Relaxed point defects in SrGeO3 (P-1)

Each is one defect in a periodic cell, named by the atoms that it adds and removes. Nearby atoms may have rearranged, and its site needn't be the most stable one. Unless it was free, the lattice is the bulk crystal's, which may come from another functional.

Ge in place of one O atom (Ge25O71Sr24, charge +4), loosely relaxed in r2SCAN:
120
Lattice="-6.5806 9.7283 0.0039 -2.0756 -6.5756 10.7198 8.6726 3.1666 10.7234" pbc="T T T"
O -1.73 2.733 1.225
O -4.825 9.234 1.626
Ge -6.122 8.387 2.447
Ge -3.327 5.714 2.636
Ge -1.87 3.013 2.934
O -1.863 4.772 3.269
O -0.325 2.373 3.592
Ge 0.954 3.732 3.718
Sr -3.416 9.475 3.725
O -3.178 2.238 3.867
O -3.512 6.926 3.855
O 0.642 -1.072 4.156
O -1.541 8.935 5.225
Sr -1.15 0.204 5.258
Sr -1.206 6.352 5.286
O -5.003 3.963 5.376
Sr -5.513 6.473 5.49
O 0.894 7.415 6.236
O -1.242 -2.026 6.526
Sr 1.775 3.097 6.644
O 3.217 0.896 6.738
O -0.498 4.194 6.651
Ge -1.768 9.741 6.763
Ge -3.844 0.037 6.899
O 0.478 0.985 6.909
O -3.001 5.901 6.889
Sr -3.348 3.435 7.109
O -0.479 10.863 7.086
O -4.594 8.099 7.221
O -2.515 1.084 7.333
Ge 1.813 0.093 7.599
O 2.336 5.799 7.846
Ge 1.047 7.111 7.94
O -6.309 5.94 7.973
Ge -3.199 7.205 8.003
O -1.951 8.537 8.082
Ge -1.025 -2.495 8.176
O -4.08 -1.216 8.162
Ge -0.548 4.473 8.379
O -0.327 6.204 8.768
O 3.748 3.524 8.868
O -2.346 -3.508 8.97
Sr 1.151 10.893 8.973
Sr -0.79 1.18 9.125
O -4.792 3.591 9.078
O 0.973 3.675 9.053
O 1.265 8.377 9.101
O -1.816 3.612 9.21
O 1.736 0.326 9.326
O -7.627 3.784 9.337
Ge 2.48 4.681 9.252
Ge -6.074 4.751 9.281
O -0.811 -1.325 9.455
O -3.377 6.839 9.684
Sr -3.462 -1.814 10.509
Sr 3.419 1.545 10.551
Sr -5.573 1.705 10.581
Sr -1.039 8.005 10.56
O 6.03 0.828 10.66
Sr 1.372 -1.738 10.8
Sr 5.221 4.683 10.789
O -5.893 5.52 10.848
O 2.706 5.491 10.764
Sr 3.14 8.058 10.799
Sr -3.286 4.718 10.876
O -2.205 0.427 11.295
O 3.596 -0.611 11.746
O -5.186 -0.449 11.683
Sr -1.468 -4.936 11.828
O 1.837 2.703 12.137
O -1.581 5.943 12.072
Ge 6.178 1.639 12.201
O 0.887 7.639 12.182
O 4.834 2.744 12.35
O 0.377 0.185 12.361
O -3.924 2.653 12.363
Sr 0.902 5.15 12.402
O 7.669 2.643 12.471
O -0.995 2.754 12.545
O -1.294 -2.229 12.557
Ge -1.25 -0.482 12.574
Ge -2.481 1.771 12.551
O 2.436 9.83 12.712
Ge 0.578 1.893 12.997
O 4.174 7.489 13.22
O 1.887 -1.977 13.359
Ge 3.386 -0.901 13.439
Ge 1.033 8.86 13.402
O 6.288 0.392 13.496
O -2.068 0.525 13.844
Ge -1.838 6.028 13.794
O 0.239 -4.168 14.169
O 2.602 5.229 14.225
O -3.463 5.259 14.23
O 4.529 -2.002 14.336
Sr 3.378 2.841 14.324
Ge 1.787 -3.314 14.523
O 3.228 0.387 14.577
Ge 3.901 6.331 14.573
O 0.776 1.988 14.715
O -0.548 5.253 14.659
O 1.2 8.474 15.08
Sr -1.089 3.132 15.894
Sr 5.544 -0.106 16.006
O 1.665 -2.638 16.127
Sr 1.302 -0.027 16.147
O 5.073 2.479 16.055
Sr 1.164 6.227 16.197
O 3.515 -0.525 17.524
O 0.473 4.18 17.481
O -0.525 7.473 17.487
O 3.319 4.207 17.698
Sr 3.496 -2.989 17.773
O 1.955 1.688 17.896
Ge 1.801 3.432 18.316
Ge 3.261 0.714 18.703
Ge 6.172 -2.067 19.207
O 4.83 -2.882 19.976
O 1.563 3.569 20.044
O 3.028 0.308 20.374

Ge in place of one O atom (Ge25O71Sr24, charge -2), loosely relaxed in r2SCAN:
120
Lattice="-6.5806 9.7283 0.0039 -2.0756 -6.5756 10.7198 8.6726 3.1666 10.7234" pbc="T T T"
O -3.105 6.119 1.042
O -1.602 2.655 1.403
O -4.8 9.195 1.542
Ge -6.109 8.38 2.355
Ge -3.31 5.603 2.676
Ge -1.733 2.904 3.122
O -1.908 4.676 3.403
Sr -3.315 9.311 3.622
O -3.193 2.162 3.894
O -0.388 2.156 3.935
O -3.557 6.817 3.889
O 0.627 -1.129 4.078
Sr -1.226 0.134 5.231
O -4.988 3.931 5.349
Sr -1.166 6.365 5.305
O -1.601 8.991 5.313
Sr -5.496 6.492 5.497
Sr 1.195 3.088 5.597
O 0.709 7.536 6.303
O -1.234 -2.103 6.404
O -0.724 4.218 6.686
O 0.437 1.049 6.833
Ge -1.81 9.794 6.847
O 3.246 1.062 6.876
O -3.118 6.043 6.874
Ge -3.887 0.089 7.006
O -2.509 1.159 7.215
Sr -3.353 3.528 7.161
O -4.643 8.284 7.186
O -0.503 10.901 7.181
Ge 1.781 0.286 7.629
O 2.203 5.4 7.556
Ge 1.426 7.246 7.894
O -6.237 6.038 7.998
Ge -3.339 7.318 8.024
Ge -0.993 -2.429 8.095
O -2.055 8.613 8.17
O -3.957 -1.144 8.299
Ge -0.485 4.576 8.392
O -0.061 6.255 8.777
O -2.247 -3.368 9.008
Sr -0.856 1.371 9.074
O 3.804 3.452 9.105
O 0.876 3.584 9.142
O -4.901 3.681 9.079
Ge 2.424 4.544 9.102
Sr 1.198 11.104 9.095
O -0.707 -1.129 9.202
O -7.827 3.913 9.221
O -1.866 3.855 9.214
O 1.165 8.501 9.17
Ge -6.263 4.769 9.284
O 1.676 0.435 9.364
O -3.51 6.943 9.702
O 5.389 6.917 9.986
Sr -5.342 1.666 10.521
O 2.653 5.541 10.538
Sr -0.96 7.983 10.457
O -2.756 0.865 10.579
Sr 3.416 1.514 10.606
Sr -3.231 -1.675 10.651
O 5.985 0.866 10.702
Sr 3.202 8.109 10.71
O 0.633 -4.167 10.827
Sr 1.12 -1.674 10.839
Sr 5.272 4.717 10.908
Sr -3.398 4.811 10.872
O 3.622 -0.639 11.738
O -1.528 5.864 12.04
O -1.274 -2.139 12.092
Ge -2.562 1.656 12.118
O -0.988 2.546 12.148
O 1.82 2.557 12.19
O 0.884 7.586 12.197
Sr -1.223 -4.684 12.308
Ge 6.137 1.63 12.266
Sr 0.981 5.077 12.277
O -3.862 2.78 12.38
O 7.634 2.622 12.473
O 4.778 2.7 12.501
O 2.384 9.822 12.616
O 0.285 0.011 12.731
Ge 0.444 1.802 12.946
O 4.121 7.439 13.217
O 2.069 -2.281 13.251
Ge -1.213 -0.917 13.302
Ge 3.439 -1.06 13.399
O -2.432 0.427 13.432
Ge 1.044 8.837 13.382
O 6.282 0.355 13.529
Ge -1.688 5.97 13.776
O 0.497 -4.588 14.214
O 2.636 5.136 14.202
O -1.85 7.703 14.244
O -3.199 5.201 14.428
Ge 1.862 -3.555 14.509
Sr 3.188 2.672 14.468
O 3.153 0.172 14.591
O -0.355 5.202 14.581
Ge 3.928 6.254 14.561
O 0.566 2.05 14.662
O -1.102 -1.428 14.949
O 1.26 8.475 15.057
Sr 0.918 -0.332 15.621
O 1.661 -2.708 16.028
Sr 5.536 -0.183 16.046
Sr -1.083 3.228 16.06
O 4.94 2.463 16.164
Sr 1.233 6.248 16.232
O -0.375 7.524 17.412
O 0.455 4.432 17.635
Ge 1.64 1.355 17.749
Sr 3.203 -3.061 17.897
O 3.364 4.368 17.951
O 4.266 -0.787 18.211
Ge 1.763 3.544 18.453
Ge 3.458 0.621 18.97
Ge 5.908 -1.825 19.095
O 4.739 -2.846 19.941
O 1.495 3.802 20.199

Ge in place of one O atom (Ge25O71Sr24, charge +3, atomic moments summing to 0.7 μB), loosely relaxed in r2SCAN:
120
Lattice="-6.5806 9.7283 0.0039 -2.0756 -6.5756 10.7198 8.6726 3.1666 10.7234" pbc="T T T"
O -3.096 6.018 1.019
O -1.673 2.749 1.223
O -4.764 9.166 1.541
Ge -6.065 8.35 2.377
Ge -3.317 5.627 2.686
Ge -1.897 2.924 2.934
O -1.945 4.635 3.435
O -0.38 2.201 3.601
Sr -3.327 9.416 3.65
Ge 0.914 3.523 3.748
O -3.25 2.104 3.763
O -3.504 6.869 3.878
O 0.667 -1.099 4.088
Sr -1.12 0.152 5.244
Sr -1.231 6.401 5.271
O -1.583 8.947 5.315
O -4.991 3.924 5.361
Sr -5.498 6.471 5.473
O 0.897 7.458 6.247
O -1.208 -2.064 6.45
O -0.447 4.284 6.644
Sr 1.781 3.124 6.701
Ge -1.782 9.77 6.842
Ge -3.827 0.066 6.878
O 0.483 1.007 6.889
O 3.231 0.962 6.883
O -3.004 5.947 6.907
Sr -3.354 3.466 7.118
O -0.468 10.877 7.127
O -2.489 1.133 7.219
O -4.613 8.131 7.241
Ge 1.786 0.123 7.643
O -6.325 5.9 7.929
O 2.343 5.857 7.875
Ge -3.231 7.232 8.044
Ge 1.053 7.17 7.954
Ge -1.017 -2.507 8.112
O -4.015 -1.145 8.194
O -1.985 8.569 8.162
Ge -0.547 4.546 8.371
O -0.325 6.274 8.778
O -2.379 -3.466 8.898
O 3.733 3.567 8.868
Sr 1.206 10.937 8.991
O -4.81 3.588 9.073
O 0.957 3.752 9.088
O 1.297 8.431 9.112
Sr -0.871 1.214 9.15
O -1.835 3.696 9.162
O -7.676 3.798 9.295
Ge -6.102 4.73 9.263
Ge 2.48 4.732 9.274
O -0.79 -1.322 9.36
O 1.686 0.363 9.366
O -3.435 6.851 9.716
Sr 3.432 1.555 10.52
Sr -3.221 -1.663 10.616
O 6.034 0.818 10.632
Sr -5.303 1.584 10.573
Sr -1.063 8.017 10.582
O -2.689 0.811 10.739
Sr 1.254 -1.711 10.818
Sr 5.247 4.744 10.792
O -5.949 5.531 10.815
O 2.732 5.518 10.794
Sr 3.2 8.085 10.8
Sr -3.298 4.686 10.897
Sr -1.469 -5.003 11.788
O 3.568 -0.579 11.755
O 1.859 2.676 12.14
O -1.612 5.951 12.083
Ge 6.204 1.633 12.169
O 0.861 7.619 12.181
O 0.192 0.175 12.261
Ge -2.497 1.643 12.263
O -1.012 2.689 12.349
O 4.87 2.749 12.322
O 7.722 2.605 12.383
Sr 0.88 5.128 12.384
O -3.859 2.711 12.457
O -1.261 -2.278 12.73
O 2.44 9.789 12.679
Ge 0.516 1.865 12.877
O 4.126 7.452 13.233
O 1.882 -1.988 13.37
Ge 3.374 -0.891 13.442
Ge 1.036 8.845 13.39
Ge -0.811 -0.66 13.534
O 6.306 0.398 13.477
O -2.282 0.426 13.606
Ge -1.834 6.044 13.806
O 0.287 -4.249 14.212
O 2.549 5.19 14.241
O 4.549 -1.973 14.319
Sr 3.393 2.827 14.279
O -3.431 5.3 14.349
Ge 1.784 -3.305 14.565
O 3.218 0.383 14.598
O 0.622 1.862 14.62
O -0.533 5.261 14.648
Ge 3.875 6.272 14.561
O 1.207 8.459 15.069
Sr -1.135 3.142 15.865
Sr 5.544 -0.111 15.994
O 1.636 -2.587 16.148
O 5.055 2.449 16.054
Sr 1.329 0.024 16.217
Sr 1.166 6.219 16.211
O 0.486 4.149 17.474
O -0.557 7.453 17.461
O 3.575 -0.502 17.579
O 3.334 4.237 17.677
Sr 3.479 -2.981 17.782
O 2.03 1.71 17.931
Ge 1.834 3.453 18.331
Ge 3.356 0.757 18.754
Ge 6.137 -2.03 19.176
O 4.805 -2.848 19.962
O 1.619 3.619 20.058
O 3.091 0.353 20.413

Ge in place of one O atom (Ge25O71Sr24, charge +5, atomic moments summing to 0.8 μB), loosely relaxed in r2SCAN:
120
Lattice="-6.5806 9.7283 0.0039 -2.0756 -6.5756 10.7198 8.6726 3.1666 10.7234" pbc="T T T"
O -1.736 2.737 1.241
O -4.837 9.244 1.644
Ge -6.128 8.382 2.462
Ge -3.323 5.72 2.648
Ge -1.94 3.025 2.938
O -1.843 4.776 3.283
O -0.388 2.341 3.617
Ge 0.907 3.579 3.684
Sr -3.412 9.452 3.738
O -3.205 2.239 3.901
O -3.51 6.919 3.878
O 0.636 -1.068 4.17
O -1.52 8.946 5.214
Sr -1.167 0.171 5.289
Sr -1.223 6.407 5.291
O -5.044 3.98 5.368
Sr -5.547 6.471 5.496
O 0.924 7.433 6.209
O -0.365 4.193 6.511
O -1.254 -2.023 6.574
O 3.221 0.858 6.723
Sr 1.891 3.028 6.743
Ge -1.751 9.734 6.761
Ge -3.846 0.031 6.91
O 0.492 0.957 6.904
O -2.953 5.85 6.907
Sr -3.42 3.39 7.097
O -0.484 10.878 7.088
O -4.569 8.056 7.215
O -2.509 1.069 7.342
Ge 1.82 0.048 7.589
O 2.358 5.836 7.849
Ge 1.06 7.135 7.916
O -6.313 5.939 7.991
Ge -3.166 7.173 8
O -1.936 8.521 8.071
Ge -1.027 -2.5 8.22
O -4.082 -1.225 8.168
Ge -0.515 4.482 8.254
O -0.346 6.211 8.665
O 3.727 3.53 8.841
O -2.336 -3.526 9.02
O 0.968 3.708 9.022
Sr 1.15 10.894 8.973
Sr -0.778 1.176 9.119
O -4.79 3.593 9.101
O -1.793 3.612 9.057
O 1.248 8.38 9.103
Ge 2.477 4.708 9.246
O 1.749 0.308 9.312
O -7.622 3.76 9.31
Ge -6.075 4.749 9.295
O -0.816 -1.341 9.516
O -3.356 6.819 9.681
Sr -3.497 -1.8 10.5
Sr 3.433 1.539 10.538
Sr -1.03 8.003 10.548
Sr -5.591 1.708 10.592
O 6.029 0.825 10.657
Sr 1.409 -1.751 10.786
Sr -3.219 4.682 10.815
Sr 5.203 4.687 10.784
O 2.704 5.496 10.767
Sr 3.125 8.066 10.802
O -5.935 5.515 10.868
O -2.212 0.404 11.317
Sr -1.561 -5.021 11.714
O 3.601 -0.616 11.739
O -5.181 -0.435 11.701
O 1.85 2.714 12.103
O -1.599 5.944 12.072
Ge 6.17 1.639 12.196
O 0.879 7.643 12.185
O 0.403 0.186 12.349
O 4.837 2.755 12.339
O -3.92 2.658 12.366
Sr 0.894 5.156 12.398
O 7.668 2.637 12.47
O -0.987 2.744 12.489
Ge -1.222 -0.45 12.586
Ge -2.48 1.776 12.56
O -1.259 -2.21 12.708
O 2.438 9.823 12.737
Ge 0.595 1.91 12.97
O 4.212 7.469 13.216
O 1.875 -1.965 13.357
Ge 3.388 -0.884 13.432
Ge 1.014 8.864 13.406
O 6.273 0.397 13.495
Ge -1.845 6.032 13.793
O -2.041 0.54 13.861
O 2.58 5.231 14.22
O 0.241 -4.149 14.269
O 4.502 -2.003 14.345
Sr 3.385 2.854 14.313
O -3.473 5.269 14.272
Ge 1.821 -3.268 14.548
O 3.224 0.401 14.568
Ge 3.869 6.336 14.575
O 0.777 2.013 14.688
O -0.555 5.258 14.653
O 1.171 8.484 15.087
Sr -1.072 3.152 15.9
Sr 5.532 -0.093 16.01
O 1.624 -2.575 16.133
O 5.059 2.477 16.063
Sr 1.32 0.033 16.162
Sr 1.139 6.239 16.195
O 3.507 -0.514 17.529
O 0.479 4.2 17.488
O -0.545 7.491 17.487
O 3.332 4.226 17.721
Sr 3.509 -2.969 17.775
O 1.958 1.713 17.903
Ge 1.805 3.456 18.327
Ge 3.246 0.721 18.711
Ge 6.172 -2.069 19.205
O 4.834 -2.875 19.993
O 1.555 3.573 20.055
O 3.015 0.313 20.381

Ge in place of one O atom (Ge25O71Sr24, charge -1, atomic moments summing to 0.5 μB), loosely relaxed in r2SCAN:
120
Lattice="-6.5806 9.7283 0.0039 -2.0756 -6.5756 10.7198 8.6726 3.1666 10.7234" pbc="T T T"
O -3.111 6.09 1.049
O -1.606 2.683 1.369
O -4.774 9.183 1.535
Ge -6.093 8.373 2.336
Ge -3.318 5.592 2.688
Ge -1.763 2.879 3.093
O -1.937 4.642 3.421
Sr -3.296 9.308 3.626
O -3.233 2.118 3.822
O -0.426 2.104 3.893
O -3.533 6.811 3.904
O 0.628 -1.137 4.059
Sr -1.229 0.093 5.217
O -4.978 3.928 5.342
Sr -1.197 6.347 5.26
O -1.565 8.969 5.331
Sr 1.152 3.005 5.524
Sr -5.491 6.491 5.495
O 0.804 7.488 6.264
O -1.235 -2.125 6.4
O -0.669 4.232 6.669
O 0.443 1.006 6.817
O 3.259 1.046 6.881
O -3.079 6.008 6.907
Ge -1.796 9.788 6.855
Ge -3.853 0.11 7.021
O -2.467 1.175 7.183
Sr -3.412 3.496 7.178
O -4.603 8.259 7.193
O -0.482 10.883 7.209
O -5.234 1.261 7.344
Ge 1.791 0.262 7.624
O 2.32 5.769 7.807
Ge 1.109 7.149 7.94
O -6.253 5.996 7.97
Ge -3.3 7.3 8.038
Ge -0.993 -2.455 8.089
O -2.005 8.592 8.176
O -3.85 -1.139 8.307
Ge -0.552 4.523 8.385
O -0.288 6.254 8.765
O -2.239 -3.399 9.013
Sr -0.864 1.306 9.066
O 3.793 3.54 9.06
O -4.909 3.669 9.103
O 0.905 3.69 9.106
O 1.311 8.421 9.106
Sr 1.236 11.141 9.104
O -0.684 -1.161 9.193
O -1.888 3.772 9.218
O -7.832 3.867 9.173
Ge 2.442 4.64 9.206
Ge -6.281 4.748 9.275
O 1.674 0.439 9.356
O -3.483 6.952 9.722
Sr -5.322 1.637 10.52
Sr -1.048 8.001 10.549
O -2.755 0.841 10.586
Sr 3.422 1.539 10.561
Sr -3.236 -1.691 10.659
O 6.009 0.818 10.68
O 2.662 5.529 10.698
O 0.608 -4.167 10.806
Sr 1.119 -1.68 10.843
Sr 3.221 8.093 10.775
Sr 5.287 4.741 10.888
Sr -3.425 4.804 10.877
O 3.586 -0.602 11.756
O -1.269 -2.145 12.078
Ge -2.551 1.649 12.116
O -0.977 2.533 12.131
O -1.587 5.873 12.089
Ge 6.162 1.628 12.224
O 1.826 2.541 12.172
O 0.843 7.6 12.195
Sr -1.226 -4.693 12.297
O 7.669 2.611 12.396
O 4.806 2.708 12.429
O -3.848 2.778 12.382
Sr 0.933 5.068 12.362
O 2.392 9.81 12.615
O 0.29 -0.003 12.758
Ge 0.452 1.792 12.937
O 4.095 7.445 13.223
O 2.057 -2.287 13.27
Ge -1.219 -0.93 13.294
Ge 3.395 -1.035 13.417
O -2.437 0.414 13.427
Ge 1.036 8.848 13.383
O 6.296 0.392 13.525
Ge -1.727 6.005 13.827
O 0.494 -4.591 14.22
O 2.602 5.136 14.235
O -1.868 7.749 14.249
Sr 3.242 2.687 14.397
Ge 1.831 -3.529 14.553
O 3.1 0.189 14.61
O 0.547 2.08 14.648
O -0.381 5.242 14.619
O -3.21 5.254 14.559
Ge 3.911 6.245 14.553
O -1.139 -1.459 14.94
O 1.253 8.48 15.056
Sr 0.834 -0.306 15.635
Sr 5.537 -0.188 16.034
O 1.574 -2.677 16.068
Sr -1.06 3.267 16.071
O 4.933 2.483 16.173
Sr 1.236 6.272 16.247
Ge 1.968 1.533 17.407
O -0.439 7.479 17.392
O 0.486 4.452 17.663
Sr 3.236 -3.066 17.857
O 4.283 -0.785 18.204
Ge 1.81 3.58 18.466
Ge 3.522 0.667 18.912
Ge 5.899 -1.84 19.078
O 4.73 -2.853 19.936
O 1.508 3.735 20.21
O 3.238 0.375 20.624

Ge in place of one Sr atom (Ge25O72Sr23, charge +2), loosely relaxed in r2SCAN:
120
Lattice="-6.5806 9.7283 0.0039 -2.0756 -6.5756 10.7198 8.6726 3.1666 10.7234" pbc="T T T"
O -3.134 5.892 1.011
O -1.473 2.738 1.286
O -4.806 9.154 1.481
Ge -6.078 8.355 2.365
Ge -3.313 5.429 2.675
Ge -1.573 2.903 3.023
O -1.88 4.613 3.464
Sr -3.264 9.298 3.591
O -2.937 1.957 3.749
O -0.214 2.176 3.825
O -3.575 6.717 3.807
O -5.838 8.612 4.074
Sr -1.166 0.154 5.031
O -4.971 3.526 5.249
Sr -1.098 6.388 5.265
Sr -5.444 6.509 5.443
O -1.638 8.984 5.365
Sr 1.25 3.063 5.555
O -1.289 -2.051 6.3
O 0.789 7.625 6.439
O -0.589 4.26 6.736
O 0.372 0.993 6.77
O -2.73 1.093 6.834
O -3.103 6.05 6.848
O 3.186 1.052 6.936
Ge -1.864 9.806 6.893
Sr -3.27 3.571 7.062
O -4.685 8.236 7.257
O -0.551 10.89 7.258
Ge 1.707 0.255 7.616
O -6.365 5.89 7.817
Ge -1.054 -2.508 7.96
O 2.312 5.952 7.99
Ge -3.317 7.301 8.037
Ge 0.985 7.228 8.109
O -2.048 8.603 8.213
Ge -0.485 4.491 8.466
O -2.436 -3.444 8.723
Sr -1.027 1.182 8.893
O -0.357 6.237 8.884
O -4.821 3.591 9
O 3.857 3.638 9.092
O -7.678 3.739 9.063
Sr 1.12 11.007 9.129
O -0.834 -1.293 9.176
O -1.829 3.66 9.214
Ge -6.153 4.709 9.171
O 1.537 0.479 9.348
O 0.985 3.759 9.254
Ge 2.509 4.734 9.292
O 1.181 8.466 9.312
O -3.508 6.91 9.712
Sr 3.348 1.598 10.48
Sr -3.154 -1.727 10.566
Sr -5.291 1.558 10.585
Sr -1.119 8.011 10.635
O -2.644 0.814 10.678
O -5.937 5.554 10.686
Sr 1.099 -1.647 10.815
O 5.891 0.982 10.773
O 2.736 5.508 10.848
Sr 3.204 8.04 10.828
Sr -3.352 4.769 10.862
Sr 5.337 4.831 10.894
O 3.516 -0.502 11.701
O -1.199 -2.071 12.188
Ge -2.375 1.674 12.181
O -1.63 5.957 12.153
Sr -1.038 -4.634 12.343
O -0.778 2.597 12.316
O 0.831 7.547 12.286
Ge 6.153 1.592 12.376
O -3.723 2.767 12.392
Sr 0.883 5.031 12.386
O 7.603 2.616 12.612
O 0.435 0.071 12.745
O 2.09 2.517 12.684
O 4.737 2.655 12.697
O 2.364 9.787 12.664
Ge 0.544 1.775 13.245
O 4.197 7.142 13.212
O 2.039 -2.08 13.382
Ge -1.007 -0.872 13.422
Ge 3.334 -0.809 13.385
O -2.239 0.487 13.526
Ge 1.053 8.786 13.473
O 6.295 0.323 13.608
Ge -1.692 6.206 13.883
Ge 3.474 2.602 14.015
O 3.015 4.466 14.115
O 0.662 -4.541 14.186
O 4.628 -1.755 14.249
O 3.207 0.688 14.392
Ge 4.11 5.865 14.503
Ge 1.89 -3.388 14.625
O -0.304 5.443 14.631
O -3.109 5.452 14.713
O 0.531 2.034 14.946
O -0.877 -1.283 15.096
O 1.285 8.413 15.144
O 4.482 2.58 15.601
Sr -1.265 3.344 15.965
Sr 5.484 -0.179 16.067
O 1.562 -2.611 16.154
Sr 1.026 -0.054 16.257
Sr 1.234 6.218 16.41
Ge 4.525 3.29 17.277
O -0.677 7.428 17.412
O 3.385 -0.528 17.452
O 0.302 4.202 17.637
O 3.068 4.245 17.646
Sr 3.292 -3.009 17.828
O 1.829 1.674 18.009
Ge 1.646 3.41 18.406
O 4.599 1.942 18.457
Ge 3.253 0.728 18.643
Ge 6.08 -2.037 19.132
O 4.764 -2.815 19.97
O 1.575 3.594 20.141
O 3.173 0.366 20.338

Ge in place of one Sr atom (Ge25O72Sr23, charge +1, atomic moments summing to 0.8 μB), loosely relaxed in r2SCAN:
120
Lattice="-6.5806 9.7283 0.0039 -2.0756 -6.5756 10.7198 8.6726 3.1666 10.7234" pbc="T T T"
O -3.115 5.954 1.003
O -1.533 2.736 1.322
O -4.832 9.166 1.49
Ge -6.111 8.373 2.372
Ge -3.274 5.509 2.672
Ge -1.61 2.934 3.057
O -1.85 4.668 3.446
Sr -3.278 9.298 3.601
O -0.251 2.184 3.843
O -3.543 6.775 3.824
O -2.987 2.091 3.868
O 0.707 -1.122 4.08
Sr -1.195 0.154 5.07
O -4.983 3.715 5.29
Sr -1.077 6.402 5.265
Sr -5.44 6.478 5.441
O -1.625 8.983 5.362
Sr 1.254 3.069 5.545
O -1.311 -2.066 6.322
O 0.809 7.632 6.434
Ge -4.043 0.086 6.647
O -0.582 4.272 6.716
O 0.391 1.002 6.779
O -3.079 6.045 6.845
O 3.204 1.048 6.919
Ge -1.849 9.801 6.891
O -2.661 1.099 6.978
Sr -3.262 3.555 7.062
O -4.664 8.235 7.237
O -0.534 10.887 7.254
Ge 1.728 0.254 7.61
O -6.351 5.904 7.838
Ge -1.058 -2.512 7.978
O 2.335 5.943 7.966
Ge -3.306 7.296 8.028
Ge 1.016 7.224 8.098
O -2.034 8.597 8.209
Ge -0.476 4.501 8.445
O -2.417 -3.466 8.762
Sr -0.985 1.197 8.945
O -0.335 6.243 8.867
O -4.811 3.6 9.002
O 3.856 3.616 9.088
O -7.664 3.725 9.054
Sr 1.133 10.99 9.126
O -0.83 -1.293 9.188
O -1.82 3.677 9.199
O 0.996 3.749 9.207
Ge -6.149 4.708 9.177
O 1.564 0.454 9.344
Ge 2.517 4.725 9.273
O 1.201 8.461 9.305
O -3.506 6.894 9.7
Sr 3.318 1.594 10.542
Sr -3.175 -1.721 10.563
O -2.697 0.814 10.64
Sr -5.309 1.58 10.566
Sr -1.112 8.003 10.634
O -5.947 5.53 10.707
Sr 1.104 -1.673 10.81
O 5.882 1.004 10.785
O 2.739 5.516 10.819
Sr 3.211 8.049 10.84
Sr -3.34 4.757 10.858
Sr 5.322 4.791 10.902
O 3.52 -0.544 11.704
O -1.602 5.913 12.122
O -1.225 -2.098 12.184
Ge -2.423 1.648 12.157
O -0.84 2.561 12.239
O 0.837 7.558 12.267
Sr -1.08 -4.631 12.353
Ge 6.105 1.623 12.395
O -3.764 2.749 12.382
Sr 0.939 5.025 12.405
O 2 2.549 12.544
O 7.573 2.636 12.619
O 2.346 9.81 12.65
O 0.405 0.045 12.677
O 4.692 2.677 12.737
Ge 0.52 1.767 13.151
O 4.198 7.277 13.229
O 2.057 -2.204 13.296
Ge -1.02 -0.878 13.399
Ge 3.323 -0.895 13.384
O -2.286 0.448 13.49
Ge 1.036 8.802 13.453
O 6.275 0.328 13.598
Ge -1.694 6.138 13.853
Ge 3.397 2.653 14.133
O 2.939 4.715 14.115
O 0.616 -4.568 14.213
O 4.65 -1.836 14.222
O 3.14 0.504 14.455
Ge 4.064 6.028 14.538
Ge 1.887 -3.441 14.597
O -0.316 5.386 14.624
O -3.126 5.372 14.66
O 0.415 1.969 14.857
O -0.859 -1.28 15.074
O 1.268 8.42 15.122
O 4.731 2.527 15.732
Sr 5.45 -0.169 16.024
Sr -1.247 3.329 15.958
O 1.598 -2.618 16.112
Sr 1.079 -0.033 16.2
Sr 1.238 6.214 16.358
O -0.661 7.425 17.405
O 3.425 -0.531 17.505
O 0.349 4.203 17.614
O 3.146 4.226 17.643
Sr 3.294 -3.011 17.83
O 1.864 1.676 17.998
Ge 1.7 3.419 18.382
O 4.597 1.964 18.629
Ge 3.261 0.726 18.688
Ge 6.091 -2.049 19.124
O 4.777 -2.829 19.965
O 1.586 3.592 20.118
O 3.14 0.34 20.376
